Relaxed structures from a DFT study of an N vacancy near the interface of Si2N2O on Si(001)

They can include metastable forms and reference structures, such as a clean host or a free molecule. Learned potentials proposed many of the starting structures, and made any amorphous part.

A periodic cell (H8N49O25Si161, net moment 1 μB), relaxed in r2SCAN:
243
Lattice="11.5491 0 0 0 11.5491 0 -0.0578 0.2343 28.0609" pbc="T T T"
O 7.349 7.534 0.056
N 11.343 0.16 0.19
N 3.466 3.321 0.371
Si 9.504 3.867 0.688
Si 6.615 11.552 0.662
Si 5.893 7.665 0.84
Si 1.414 0.312 0.897
Si 5.067 3.721 0.917
Si 1.356 7.754 0.91
Si 9.739 0.108 1.036
Si 10.473 7.79 1.004
Si 2.019 3.997 1.131
Si 1.919 9.791 2.04
Si 5.825 1.84 2.095
Si 9.67 5.829 2.068
Si 6 9.681 2.076
Si 5.602 5.732 2.164
Si 9.554 2.07 2.286
Si 9.758 9.661 2.265
Si 1.676 2.069 2.42
Si 1.926 5.963 2.354
Si 7.668 5.791 3.421
Si 3.927 9.761 3.366
Si 3.82 1.917 3.48
Si 7.631 1.985 3.594
Si 11.495 5.771 3.61
Si 7.792 9.605 3.578
Si 0.106 9.743 3.615
Si 3.84 5.927 3.671
Si 11.381 2.045 3.77
Si 3.839 0.044 4.879
Si 3.847 3.884 4.861
Si 7.683 3.933 4.895
Si 7.698 7.682 4.902
Si 0 7.764 4.92
Si 3.882 7.894 4.901
Si 7.703 11.574 4.911
Si 11.52 0.067 5.018
Si 11.499 3.952 5.067
Si 5.754 3.935 6.246
Si 1.938 0.071 6.294
Si 5.764 0.057 6.256
Si 1.951 3.9 6.278
Si 9.553 3.936 6.338
Si 9.614 7.745 6.294
Si 1.943 7.788 6.269
Si 5.782 7.789 6.29
Si 9.583 11.592 6.336
Si 5.769 2.008 7.608
Si 1.955 5.833 7.614
Si 5.744 5.837 7.638
Si 1.935 1.997 7.651
Si 9.589 1.994 7.666
Si 9.597 5.839 7.691
Si 1.911 9.699 7.655
Si 5.772 9.715 7.657
Si 9.582 9.672 7.683
Si -0.01 2.002 8.993
Si 3.857 2.023 8.995
Si 7.664 2.007 9.014
Si 0.022 5.803 8.981
Si 3.834 5.819 9.018
Si 7.659 5.834 9.028
Si -0.011 9.691 9.017
Si 3.841 9.713 9.019
Si 7.664 9.719 9.053
Si 0.012 7.724 10.322
Si 3.833 7.756 10.335
Si -0.011 0.095 10.36
Si 3.846 0.126 10.366
Si 7.666 0.119 10.406
Si 0.003 3.901 10.397
Si 3.825 3.905 10.418
Si 7.669 3.903 10.414
Si 7.65 7.765 10.36
Si 9.62 7.731 11.637
Si 9.621 0.109 11.726
Si 1.919 0.166 11.721
Si 5.728 7.728 11.711
Si 1.923 7.763 11.695
Si 5.734 0.131 11.774
Si 1.9 3.902 11.816
Si 5.741 3.885 11.793
Si 9.62 3.897 11.764
Si 9.63 9.659 12.948
Si 1.908 9.747 12.955
Si 5.699 9.679 12.987
Si 5.753 5.819 13.118
Si 1.926 5.876 13.116
Si 9.58 5.864 13.061
Si 9.663 1.985 13.178
Si 1.894 2 13.262
Si 5.726 2.015 13.257
Si 7.671 9.544 14.204
Si 3.776 9.706 14.339
Si 0.003 9.833 14.283
Si 11.497 6.001 14.393
Si 7.739 1.943 14.528
Si 3.856 5.81 14.51
Si 7.683 5.777 14.474
Si -0.028 2.047 14.694
Si 3.793 1.992 14.709
Si 7.661 11.371 15.589
Si 3.775 7.813 15.721
Si 7.597 7.752 15.732
Si -0.02 8.007 15.674
Si 7.824 3.889 15.911
Si 0.003 4.2 15.852
Si 3.801 11.45 15.912
Si 11.441 11.502 15.946
Si 3.809 4.013 16.084
Si 9.552 8.228 16.909
Si 5.85 10.697 16.896
Si 1.856 7.882 17.091
Si 5.648 8.182 17.061
Si 5.894 3.674 17.228
Si 9.362 11.126 17.164
Si 9.74 4.425 17.329
Si 1.803 4.662 17.325
Si 1.831 11.115 17.26
O 9.269 1.016 17.997
N 1.686 6.319 18.035
N 1.911 9.461 17.994
N 9.094 9.598 18.052
N 6.077 2.197 18.269
H 10.087 3.357 18.292
O 5.309 7.272 18.43
O 1.506 3.519 18.484
Si 9.76 6.592 18.467
N 1.933 0.67 18.607
N 6.297 4.7 18.626
Si 6.152 0.497 18.73
N 8.253 7.166 19.1
Si 1.737 2.219 19.411
Si 5.489 5.984 19.423
Si 8.839 1.463 19.483
Si 6.632 3.272 19.508
Si 8.286 8.863 19.476
N 11.011 7.068 19.642
N 4.846 11.212 19.598
Si 3.312 0.352 19.719
Si 1.104 6.572 19.686
Si 1.654 9.474 19.699
N 7.496 0.478 19.887
H 7.903 6.686 19.924
O 6.796 9.386 19.927
N 3.376 2.058 19.97
N 8.233 3.022 19.961
N 4.096 5.143 20.002
O 0.074 9.68 20.033
N 2.095 7.925 20.348
O 10.118 1.172 20.437
N 2.511 10.653 20.634
Si 4.112 3.421 20.673
Si 10.835 8.425 20.717
Si 5.495 10.013 20.747
N 1.32 5.324 20.783
O 6.255 6.485 20.83
N 0.812 2.502 20.916
O 5.707 3.135 20.853
N 9.217 8.831 20.94
Si 2.982 5.478 21.244
N 4.702 8.599 21.443
Si 7.48 0.352 21.608
Si 10.851 2.094 21.555
Si 8.435 3.287 21.672
O 10.049 3.523 21.748
Si 1.324 3.912 21.782
Si 3.051 8.13 21.825
N 3.038 3.882 21.877
N 6.007 11.146 21.976
H 7.696 4.461 22.114
Si 5.883 7.458 22.106
O -0.036 8.196 22.178
Si 2.402 10.778 22.313
N 8.668 10.989 22.408
N 8.049 1.791 22.488
N 3.025 6.578 22.526
Si 8.665 9.297 22.488
N 7.142 8.489 22.738
O 3.602 11.682 22.822
O 1.049 11.407 22.887
N 2.547 9.25 23.003
Si 5.142 0.312 23.237
N 10.765 1.468 23.172
Si 9.182 0.759 23.393
N 5.15 2.026 23.371
H 6.022 2.537 23.408
N 0.787 4.239 23.445
N 5.349 6.391 23.458
H 6.759 8.831 23.621
Si 11.086 8.047 23.735
O 7.908 6.084 23.831
Si 0.771 1.082 23.915
N 10.513 6.47 23.899
N 9.721 9.108 23.902
N 2.18 2.084 23.999
Si 3.751 5.956 23.994
Si 3.869 2.576 24.322
N 3.484 4.288 24.432
Si 11.275 5.071 24.424
Si 6.5 5.992 24.602
Si 1.882 3.656 24.668
Si 2.146 9.333 24.66
Si 9.174 5.958 24.783
N 0.859 8.159 24.841
N 5.535 11.362 24.813
N 9.801 4.353 24.986
H 1.68 10.653 25.008
N 8.832 11.706 24.995
H 5.402 10.409 25.125
O 6.53 4.501 25.228
Si 9.254 10.024 25.283
N 3.181 6.744 25.425
O 0.338 0.762 25.465
O 6.409 7.158 25.744
O 3.424 9.277 25.727
N 0.601 5.493 25.898
Si 1.478 6.933 25.891
N 4.165 2.041 25.977
O 8.018 9.268 26.043
Si 5.513 0.98 26.077
N 6.921 1.983 26.167
O 8.901 6.757 26.177
N 1.659 3.218 26.331
O 10.53 10.178 26.297
Si 8.519 1.218 26.411
Si 9.574 3.366 26.369
Si 6.829 3.651 26.608
Si 7.678 7.766 26.555
Si 3.522 7.927 26.647
Si 10.902 11.753 26.603
Si 2.963 2.412 27.144
Si 0.718 4.315 27.236
N 8.303 3.992 27.398
N 1.963 7.651 27.392
O 5.689 4.246 27.543
O 5.524 11.649 27.456
N 10.728 3.732 27.604
O 4.689 8.026 27.728
H 9.999 8.13 27.657
O 2.419 0.988 27.777
N 8.244 0.422 28.02

A periodic cell (H8N49O25Si161, charge +3), relaxed in r2SCAN:
243
Lattice="11.5491 0 0 0 11.5491 0 -0.0578 0.2343 28.0609" pbc="T T T"
N 8.227 0.032 0.033
O 7.405 7.37 0.088
N 11.289 0.24 0.201
N 3.486 3.304 0.377
Si 6.551 11.466 0.698
Si 9.515 3.835 0.835
Si 5.925 7.577 0.847
Si 1.376 0.317 0.866
Si 5.102 3.668 0.876
Si 1.361 7.738 0.912
Si 10.468 7.712 1.028
Si 9.714 0.026 1.06
Si 2.057 3.993 1.141
Si 1.894 9.784 2.037
Si 5.828 1.8 2.11
Si 5.971 9.601 2.09
Si 5.61 5.667 2.176
Si 9.619 5.8 2.188
Si 9.572 1.981 2.318
Si 9.766 9.589 2.287
Si 1.692 2.051 2.416
Si 1.923 5.951 2.373
Si 3.904 9.722 3.365
Si 3.828 1.895 3.489
Si 7.631 5.798 3.494
Si 7.629 1.989 3.605
Si 11.499 5.758 3.648
Si 7.781 9.591 3.579
Si 0.11 9.713 3.633
Si 3.842 5.895 3.676
Si 11.412 2.016 3.785
Si 3.845 3.859 4.883
Si 7.673 3.924 4.936
Si 7.679 7.691 4.945
Si 3.874 7.865 4.914
Si 3.848 11.563 4.882
Si 7.708 11.564 4.916
Si 0.004 7.746 4.956
Si 11.527 11.589 5.037
Si 11.502 3.929 5.092
Si 1.955 3.871 6.301
Si 5.747 3.914 6.274
Si 9.61 7.737 6.312
Si 1.947 7.763 6.29
Si 5.766 7.789 6.314
Si 1.951 11.594 6.303
Si 5.769 11.594 6.261
Si 9.585 11.578 6.344
Si 9.553 3.916 6.358
Si 5.766 1.986 7.629
Si 1.953 5.812 7.635
Si 1.938 1.966 7.669
Si 9.59 1.974 7.683
Si 5.74 5.829 7.653
Si 9.597 5.83 7.703
Si 1.919 9.678 7.67
Si 5.77 9.71 7.675
Si 9.585 9.663 7.697
Si -0.007 1.986 9.003
Si 3.861 2.004 9.013
Si 7.666 1.993 9.027
Si 0.019 5.786 8.991
Si 3.837 5.802 9.033
Si 7.658 5.817 9.035
Si -0.008 9.681 9.022
Si 3.845 9.706 9.033
Si 7.668 9.71 9.061
Si 0.012 7.715 10.321
Si 3.836 7.747 10.341
Si 3.845 0.107 10.381
Si 7.668 0.103 10.416
Si 0.002 3.887 10.398
Si 3.823 3.889 10.426
Si 7.669 3.893 10.42
Si 7.655 7.756 10.362
Si -0.008 11.629 10.366
Si 9.624 7.715 11.639
Si 9.626 0.099 11.733
Si 1.92 0.163 11.726
Si 5.736 7.711 11.716
Si 1.922 7.753 11.692
Si 5.741 0.122 11.785
Si 1.897 3.893 11.815
Si 5.743 3.872 11.798
Si 9.624 3.885 11.765
Si 9.63 9.646 12.943
Si 1.907 9.738 12.941
Si 5.703 9.667 12.989
Si 5.758 5.805 13.117
Si 1.924 5.866 13.107
Si 9.579 5.85 13.059
Si 9.661 1.98 13.178
Si 1.892 1.996 13.257
Si 5.725 2.003 13.256
Si 7.684 9.525 14.215
Si 3.769 9.697 14.335
Si 0.011 9.829 14.282
Si 11.501 5.993 14.393
Si 7.741 1.938 14.534
Si 3.85 5.802 14.503
Si 7.687 5.76 14.476
Si -0.025 2.047 14.696
Si 3.789 1.996 14.706
Si 7.648 11.365 15.58
Si 7.593 7.73 15.738
Si 3.778 7.802 15.706
Si -0.025 8.001 15.665
Si 7.823 3.881 15.915
Si -0.002 4.195 15.851
Si 3.803 11.452 15.89
Si 11.435 11.504 15.928
Si 3.803 4.011 16.077
Si 9.556 8.22 16.906
Si 5.839 10.69 16.891
Si 1.865 7.88 17.09
Si 5.64 8.174 17.065
Si 5.884 3.672 17.23
Si 9.361 11.117 17.169
Si 9.743 4.418 17.339
Si 1.799 4.668 17.335
Si 1.831 11.117 17.255
O 9.266 1.01 17.983
N 1.693 6.327 18.035
N 1.934 9.463 17.97
N 9.085 9.587 18.036
N 6.069 2.197 18.258
H 10.103 3.353 18.299
O 5.306 7.274 18.433
O 1.498 3.526 18.489
Si 9.767 6.585 18.476
N 1.933 0.672 18.593
N 6.289 4.699 18.622
Si 6.142 0.5 18.722
N 8.25 7.154 19.087
Si 1.725 2.219 19.408
Si 5.49 5.985 19.427
Si 8.835 1.463 19.471
Si 6.626 3.269 19.503
Si 8.275 8.849 19.468
N 11.017 7.074 19.645
N 4.839 11.211 19.588
Si 3.308 0.36 19.717
Si 1.111 6.584 19.695
Si 1.656 9.488 19.68
N 7.489 0.478 19.866
H 7.9 6.672 19.91
O 6.79 9.389 19.898
O 0.06 9.703 19.924
N 3.366 2.066 19.962
N 8.229 3.021 19.953
N 4.097 5.151 20.01
N 2.094 7.945 20.349
O 10.113 1.175 20.425
N 2.491 10.666 20.629
Si 4.108 3.424 20.668
Si 10.846 8.472 20.671
Si 5.495 10.013 20.734
O 5.701 3.128 20.847
N 1.325 5.332 20.788
O 6.266 6.484 20.833
N 0.8 2.495 20.92
N 9.22 8.81 20.926
Si 2.986 5.485 21.256
N 4.705 8.597 21.433
Si 7.477 0.345 21.584
Si 10.834 2.082 21.564
Si 8.42 3.267 21.667
O 10.032 3.513 21.766
Si 1.33 3.905 21.765
Si 3.055 8.154 21.832
N 3.042 3.883 21.882
N 6.005 11.146 21.97
H 7.676 4.437 22.111
Si 5.887 7.467 22.098
O 0.034 8.372 22.125
Si 2.405 10.809 22.309
N 8.685 10.985 22.354
N 8.025 1.777 22.481
N 3.019 6.597 22.534
Si 8.666 9.305 22.464
N 7.118 8.549 22.71
O 3.601 0.203 22.757
O 1.049 11.406 22.921
N 2.611 9.295 23.024
Si 5.136 0.339 23.216
N 10.733 1.443 23.18
Si 9.138 0.729 23.395
N 5.17 2.049 23.384
H 6.041 2.563 23.376
N 0.798 4.227 23.431
H 6.631 9.097 23.421
N 5.352 6.376 23.46
O 7.883 6.186 23.665
N 10.634 6.551 23.73
Si 11.172 8.166 23.669
Si 0.75 1.096 23.93
N 9.736 9.101 23.883
N 2.187 2.08 24.026
Si 3.75 5.968 23.994
Si 3.879 2.59 24.321
N 3.484 4.302 24.445
Si 11.352 5.151 24.367
Si 9.228 6.055 24.437
Si 6.533 5.958 24.554
Si 1.883 3.65 24.663
Si 2.213 9.422 24.681
N 0.886 8.27 24.839
N 5.488 11.379 24.805
N 9.814 4.495 24.899
N 8.654 11.592 24.945
H 1.795 10.759 25.041
H 5.316 10.434 25.125
O 6.719 4.477 25.192
Si 9.278 10.004 25.272
N 3.198 6.787 25.412
O 0.305 0.863 25.484
N 0.629 5.589 25.842
O 6.512 7.06 25.753
O 3.47 9.307 25.77
Si 1.507 7.025 25.859
N 4.188 2.073 25.986
Si 5.522 0.989 26.073
O 8.97 6.488 26.126
O 8.184 9.085 26.091
N 7.021 1.946 26.198
N 1.635 3.282 26.347
O 10.491 10.346 26.308
Si 8.473 0.976 26.48
Si 9.532 4.733 26.538
Si 10.794 0.417 26.602
Si 6.908 3.61 26.589
Si 7.751 7.637 26.602
Si 3.558 7.936 26.656
Si 2.953 2.428 27.135
Si 0.802 4.472 27.241
N 1.987 7.671 27.395
O 5.699 4.146 27.475
N 8.307 4.084 27.471
O 5.505 11.659 27.454
O 2.376 1.009 27.749
N 10.707 4.409 27.686
O 4.759 7.965 27.705
H 9.974 8.038 27.676

A periodic cell (H8N49O25Si161, charge +3), relaxed in r2SCAN:
243
Lattice="11.5491 0 0 0 11.5491 0 -0.0578 0.2343 28.0609" pbc="T T T"
O 7.343 7.507 0.069
N 3.429 3.303 0.364
Si 6.561 0.01 0.679
Si 9.477 3.882 0.708
Si 1.276 0.331 0.773
Si 5.881 7.65 0.838
Si 5.025 3.712 0.911
Si 1.334 7.742 0.886
Si 9.699 0.11 0.983
Si 10.447 7.77 1.004
Si 1.986 3.998 1.112
Si 1.837 9.812 1.984
Si 5.788 1.843 2.116
Si 9.639 5.829 2.097
Si 5.966 9.672 2.078
Si 5.579 5.722 2.171
Si 9.734 9.662 2.233
Si 9.527 2.061 2.278
Si 1.899 5.96 2.347
Si 1.6 2.053 2.366
Si 3.869 9.782 3.321
Si 7.638 5.788 3.431
Si 3.754 1.897 3.451
Si 7.607 1.979 3.595
Si 11.475 5.772 3.615
Si 7.771 9.615 3.562
Si 0.071 9.749 3.599
Si 3.811 5.924 3.663
Si 11.347 2.043 3.767
Si 3.811 0.04 4.872
Si 3.808 3.873 4.851
Si 7.66 3.93 4.905
Si 7.68 7.689 4.897
Si 11.525 7.77 4.917
Si 3.845 7.907 4.878
Si 7.684 11.57 4.917
Si 11.499 0.066 5.018
Si 11.479 3.951 5.072
Si 5.739 0.058 6.248
Si 5.724 3.924 6.237
Si 1.918 0.071 6.293
Si 1.93 3.897 6.284
Si 9.533 3.934 6.342
Si 1.921 7.795 6.261
Si 5.754 7.803 6.266
Si 9.595 7.752 6.29
Si 9.566 11.595 6.337
Si 5.751 2.003 7.61
Si 1.938 5.841 7.613
Si 5.724 5.844 7.618
Si 1.922 1.992 7.657
Si 9.579 1.994 7.672
Si 9.585 5.847 7.688
Si 1.899 9.698 7.656
Si 5.756 9.715 7.651
Si 9.573 9.674 7.684
Si 3.848 2.023 8.998
Si 7.651 2.01 9.011
Si 11.529 2.006 8.996
Si 0.009 5.807 8.98
Si 3.825 5.824 9.011
Si 7.641 5.835 9.013
Si 3.832 9.718 9.015
Si 7.653 9.723 9.044
Si 11.528 9.696 9.016
Si 0.009 7.731 10.32
Si 3.831 7.762 10.332
Si 7.649 7.769 10.348
Si -0.011 0.097 10.36
Si 3.841 0.121 10.365
Si 7.662 0.117 10.401
Si 0 3.907 10.392
Si 3.82 3.909 10.412
Si 7.662 3.91 10.405
Si 9.616 7.732 11.634
Si 9.62 0.114 11.722
Si 1.92 0.175 11.72
Si 5.732 7.729 11.708
Si 1.922 7.768 11.695
Si 5.736 0.136 11.772
Si 1.899 3.909 11.811
Si 5.739 3.888 11.789
Si 9.618 3.901 11.754
Si 9.633 9.665 12.94
Si 1.916 9.754 12.949
Si 5.712 9.684 12.984
Si 5.762 5.821 13.111
Si 1.934 5.877 13.113
Si 9.581 5.863 13.054
Si 5.731 2.016 13.249
Si 9.665 1.994 13.167
Si 1.904 2.009 13.256
Si 7.687 9.551 14.219
Si 3.784 9.711 14.342
Si 0.012 9.845 14.284
Si 11.503 6.003 14.39
Si 7.747 1.95 14.528
Si 3.866 5.81 14.514
Si 7.689 5.776 14.475
Si 3.803 2.002 14.712
Si -0.02 2.061 14.688
Si 7.672 11.386 15.596
Si 3.791 7.815 15.714
Si 7.603 7.75 15.734
Si -0.024 8.012 15.661
Si 0.01 4.204 15.849
Si 7.841 3.892 15.912
Si 3.834 11.457 15.909
Si 11.45 11.523 15.934
Si 3.842 4.011 16.094
Si 9.56 8.236 16.913
Si 5.878 10.705 16.93
Si 1.864 7.884 17.083
Si 5.66 8.182 17.07
Si 9.383 11.139 17.188
Si 5.935 3.653 17.266
Si 9.754 4.435 17.339
Si 1.821 4.669 17.325
Si 1.847 11.121 17.257
O 9.286 1.008 18.048
N 1.694 6.327 18.022
N 1.918 9.465 17.973
N 9.111 9.607 18.052
N 6.15 2.186 18.312
H 10.088 3.367 18.305
O 5.339 7.26 18.427
O 1.529 3.52 18.474
Si 9.774 6.605 18.481
N 1.966 0.671 18.598
N 6.351 4.691 18.648
Si 6.216 0.492 18.788
N 8.283 7.191 19.132
Si 1.77 2.223 19.401
Si 5.524 5.977 19.427
Si 8.876 1.446 19.545
Si 8.307 8.887 19.494
Si 6.682 3.273 19.553
N 11.027 7.092 19.639
N 4.892 11.226 19.625
Si 3.351 0.359 19.709
Si 1.118 6.583 19.682
Si 1.686 9.478 19.688
O 6.812 9.39 19.923
N 7.551 0.457 19.98
N 3.411 2.064 19.954
N 8.274 3.004 20.032
N 4.124 5.137 19.986
H 7.924 6.707 19.95
O 0.111 9.699 20.031
N 2.124 7.925 20.325
O 10.148 1.135 20.503
N 2.562 10.648 20.613
Si 4.142 3.423 20.668
Si 10.856 8.455 20.711
N 1.342 5.326 20.765
O 6.283 6.476 20.835
Si 5.527 10.016 20.763
N 0.844 2.504 20.903
O 5.734 3.141 20.882
N 9.248 8.915 20.959
Si 3.006 5.476 21.224
N 4.731 8.598 21.437
Si 10.902 2.096 21.568
Si 7.528 0.35 21.712
Si 8.488 3.288 21.737
O 10.102 3.52 21.785
Si 1.347 3.92 21.767
Si 3.08 8.119 21.801
N 3.06 3.884 21.866
N 6.047 11.131 22.014
Si 5.902 7.455 22.102
H 7.735 4.451 22.176
O -0.014 8.181 22.161
Si 2.447 10.759 22.288
N 3.043 6.572 22.508
Si 8.684 9.281 22.533
N 8.13 1.79 22.592
N 8.655 10.983 22.636
N 7.156 8.491 22.74
O 1.089 11.405 22.829
O 3.634 11.656 22.845
N 2.568 9.231 22.973
N 10.85 1.484 23.201
Si 5.168 0.296 23.259
N 5.192 2.01 23.392
H 6.062 2.525 23.405
N 0.806 4.231 23.435
Si 9.306 0.782 23.479
N 5.356 6.406 23.453
H 6.726 8.894 23.575
Si 11.127 7.982 23.71
O 7.913 6.085 23.825
Si 0.868 1.07 23.872
N 10.517 6.423 23.875
N 9.756 9.037 23.92
N 2.234 2.087 23.968
Si 3.762 5.957 23.981
Si 3.902 2.59 24.305
N 3.506 4.289 24.423
Si 11.276 5.032 24.419
Si 1.904 3.65 24.643
Si 6.503 6.015 24.593
Si 2.173 9.289 24.624
Si 9.177 5.936 24.773
N 0.896 8.108 24.8
N 5.577 11.343 24.839
N 9.79 4.317 24.989
H 1.695 10.602 24.96
O 6.519 4.524 25.225
H 5.369 10.402 25.154
Si 9.351 9.875 25.339
N 9.257 11.729 25.293
O 0.46 0.684 25.417
N 3.189 6.718 25.428
O 6.416 7.176 25.741
O 3.446 9.253 25.702
N 0.575 5.491 25.898
Si 1.487 6.906 25.882
N 4.139 2.041 25.968
Si 5.466 0.977 26.078
N 6.87 2.006 26.13
O 8.059 9.258 26.09
O 8.907 6.738 26.17
N 1.626 3.213 26.299
O 10.684 9.965 26.292
Si 9.559 3.382 26.405
Si 10.947 11.569 26.378
Si 8.397 1.301 26.485
Si 6.798 3.688 26.601
Si 7.685 7.739 26.573
Si 3.524 7.912 26.638
Si 2.925 2.411 27.117
Si 0.698 4.317 27.219
N 8.269 4.004 27.409
N 1.958 7.645 27.379
O 5.644 4.238 27.537
O 5.476 11.682 27.474
N 10.705 3.754 27.628
O 2.355 0.985 27.728
O 4.684 8.016 27.727
H 9.948 8.073 27.668
N 8.187 0.441 28.016
N 11.124 0.453 28.023

A periodic cell (H8N49O25Si161, net moment 1 μB), relaxed in r2SCAN:
243
Lattice="11.5491 0 0 0 11.5491 0 -0.0578 0.2343 28.0609" pbc="T T T"
N 7.855 0.164 0.09
O 7.368 7.53 0.083
N 3.472 3.411 0.359
Si 1.593 0.11 0.582
Si 9.498 3.871 0.633
Si 6.267 11.539 0.694
Si 5.902 7.643 0.841
Si 9.355 0.143 0.916
Si 1.363 7.687 0.901
Si 5.058 3.731 0.957
Si 10.477 7.766 0.992
Si 1.984 3.956 1.112
Si 1.934 9.725 2.009
Si 9.653 5.812 2.061
Si 5.881 9.642 2.106
Si 5.646 1.816 2.169
Si 1.547 1.912 2.221
Si 5.6 5.728 2.189
Si 9.748 9.691 2.163
Si 9.429 2.071 2.256
Si 1.887 5.902 2.36
Si 7.659 5.785 3.422
Si 3.869 9.693 3.409
Si 3.643 1.872 3.455
Si 7.769 9.628 3.505
Si 0.076 9.752 3.544
Si 7.527 1.979 3.581
Si 11.458 5.757 3.608
Si 11.309 1.993 3.664
Si 3.806 5.891 3.667
Si 3.763 3.841 4.847
Si 7.626 3.921 4.895
Si 7.676 7.701 4.866
Si 3.831 7.842 4.927
Si 11.515 7.77 4.884
Si 3.776 11.564 4.877
Si 7.662 11.565 4.893
Si 11.482 0.055 4.978
Si 11.462 3.894 5.007
Si 5.69 3.907 6.226
Si 5.718 11.593 6.235
Si 1.883 0.052 6.287
Si 1.887 3.88 6.27
Si 9.523 3.899 6.303
Si 9.587 7.748 6.266
Si 1.887 7.772 6.268
Si 5.76 7.779 6.271
Si 9.55 11.579 6.308
Si 1.898 1.978 7.645
Si 5.737 1.988 7.598
Si 1.901 5.815 7.608
Si 5.711 5.82 7.615
Si 5.739 9.703 7.643
Si 9.563 1.974 7.652
Si 9.573 5.821 7.65
Si 1.873 9.684 7.653
Si 9.557 9.665 7.668
Si 3.827 2.01 8.986
Si 7.639 1.993 9
Si 11.509 1.989 8.991
Si 3.8 5.812 8.998
Si 7.635 5.813 8.998
Si 11.529 5.791 8.976
Si 3.811 9.706 9.008
Si 7.637 9.711 9.035
Si 11.505 9.682 9.016
Si -0.013 7.715 10.318
Si 3.813 7.747 10.323
Si 7.634 7.75 10.335
Si 3.826 0.115 10.361
Si 7.649 0.107 10.397
Si -0.021 3.891 10.392
Si 3.806 3.898 10.404
Si 7.653 3.892 10.399
Si 11.519 11.634 10.361
Si 9.597 7.724 11.631
Si 9.602 0.102 11.724
Si 1.904 0.16 11.721
Si 5.715 7.719 11.697
Si 1.906 7.756 11.69
Si 5.72 0.123 11.768
Si 1.885 3.898 11.808
Si 5.727 3.879 11.783
Si 9.601 3.889 11.76
Si 9.619 9.653 12.945
Si 1.903 9.739 12.954
Si 5.698 9.671 12.981
Si 5.748 5.814 13.11
Si 1.921 5.87 13.114
Si 9.57 5.858 13.056
Si 9.652 1.98 13.176
Si 1.89 1.998 13.259
Si 5.721 2.009 13.25
Si 7.667 9.547 14.213
Si 3.777 9.7 14.339
Si -0.004 9.829 14.282
Si 11.491 5.999 14.39
Si 7.734 1.941 14.532
Si 3.856 5.806 14.512
Si 7.676 5.779 14.474
Si 3.793 1.993 14.71
Si 11.517 2.047 14.692
Si 7.668 11.373 15.604
Si 3.787 7.81 15.724
Si 7.603 7.753 15.741
Si -0.021 8.004 15.673
Si 7.831 3.893 15.91
Si 0.007 4.2 15.851
Si 3.815 11.447 15.91
Si 11.447 11.502 15.944
Si 3.825 4.01 16.094
Si 9.559 8.228 16.923
Si 5.862 10.706 16.922
Si 1.863 7.882 17.088
Si 5.659 8.187 17.074
Si 9.378 11.128 17.184
Si 5.919 3.673 17.251
Si 9.748 4.431 17.332
Si 1.813 4.663 17.327
Si 1.844 11.116 17.26
O 9.298 1.011 18.023
N 1.696 6.321 18.03
N 1.921 9.46 17.983
N 9.114 9.599 18.064
N 6.126 2.201 18.286
H 10.088 3.353 18.284
O 5.337 7.273 18.437
O 1.513 3.514 18.476
Si 9.782 6.596 18.486
N 1.956 0.67 18.6
N 6.342 4.707 18.636
Si 6.191 0.505 18.766
N 8.283 7.175 19.128
Si 1.756 2.218 19.411
Si 5.525 5.988 19.438
Si 8.878 1.459 19.518
Si 6.682 3.28 19.526
Si 8.319 8.871 19.511
N 4.877 11.222 19.62
Si 3.337 0.355 19.722
Si 1.13 6.577 19.692
N 11.035 7.072 19.65
Si 1.673 9.476 19.695
N 7.535 0.478 19.923
N 3.404 2.065 19.947
O 6.826 9.396 19.929
N 8.275 3.019 19.995
N 4.127 5.145 19.992
H 7.937 6.694 19.954
O 0.092 9.678 20.021
N 2.128 7.93 20.338
O 10.153 1.156 20.468
N 2.522 10.657 20.624
Si 4.143 3.421 20.663
Si 10.861 8.432 20.73
N 1.352 5.322 20.775
O 6.284 6.49 20.847
Si 5.538 10.026 20.767
N 0.839 2.492 20.913
O 5.737 3.145 20.853
N 9.249 8.847 20.975
Si 3.012 5.477 21.238
N 4.746 8.609 21.442
Si 10.89 2.075 21.594
Si 7.537 0.355 21.657
Si 8.478 3.28 21.715
O 10.092 3.51 21.77
Si 1.353 3.903 21.775
Si 3.095 8.14 21.814
N 3.068 3.88 21.863
N 6.056 11.149 21.994
H 7.74 4.46 22.141
Si 5.927 7.475 22.125
O 0.014 8.202 22.175
Si 2.429 10.788 22.307
N 8.096 1.792 22.542
N 3.068 6.587 22.508
Si 8.719 9.314 22.548
N 8.717 11 22.47
O 3.636 11.721 22.742
N 7.186 8.508 22.762
O 1.09 11.405 22.915
N 2.607 9.262 22.999
Si 5.16 0.343 23.217
N 10.813 1.464 23.213
N 5.178 2.058 23.324
H 6.064 2.54 23.413
N 0.809 4.23 23.42
Si 9.229 0.757 23.489
N 5.383 6.434 23.482
H 6.783 8.864 23.63
Si 11.134 8.045 23.734
O 7.927 6.089 23.849
N 10.536 6.479 23.884
N 9.801 9.126 23.945
Si 0.817 1.075 23.963
N 2.218 2.1 23.993
Si 3.786 5.974 23.983
Si 3.901 2.624 24.276
N 3.49 4.321 24.402
Si 11.286 5.061 24.382
Si 6.529 6.05 24.642
Si 1.898 3.672 24.669
Si 2.191 9.318 24.653
Si 9.204 5.963 24.786
N 0.926 8.125 24.812
N 5.507 11.391 24.8
N 9.821 4.363 24.956
H 1.72 10.632 25.004
H 5.328 10.446 25.116
N 8.942 11.693 25.093
O 6.497 4.569 25.289
N 3.224 6.741 25.423
Si 9.465 10.054 25.379
O 0.408 0.749 25.503
O 6.492 7.276 25.731
O 3.45 9.27 25.747
N 0.659 5.453 25.842
N 4.245 2.163 25.924
Si 1.52 6.902 25.867
Si 5.516 1.014 26.059
N 6.949 1.969 26.168
O 8.939 6.732 26.198
O 8.248 9.29 26.187
N 1.696 3.2 26.338
Si 9.576 3.334 26.316
O 10.827 10.096 26.306
Si 8.584 1.18 26.52
Si 6.84 3.632 26.608
Si 7.772 7.801 26.591
Si 3.541 7.911 26.65
Si 11.429 11.552 26.857
Si 3.067 2.485 27.114
Si 0.725 4.301 27.209
N 8.317 4.007 27.363
N 1.978 7.611 27.386
O 5.284 11.681 27.421
N 10.1 0.771 27.531
N 10.727 3.766 27.571
O 5.745 4.195 27.619
H 10.039 8.058 27.637
O 4.701 7.985 27.736
O 2.773 1.026 27.799
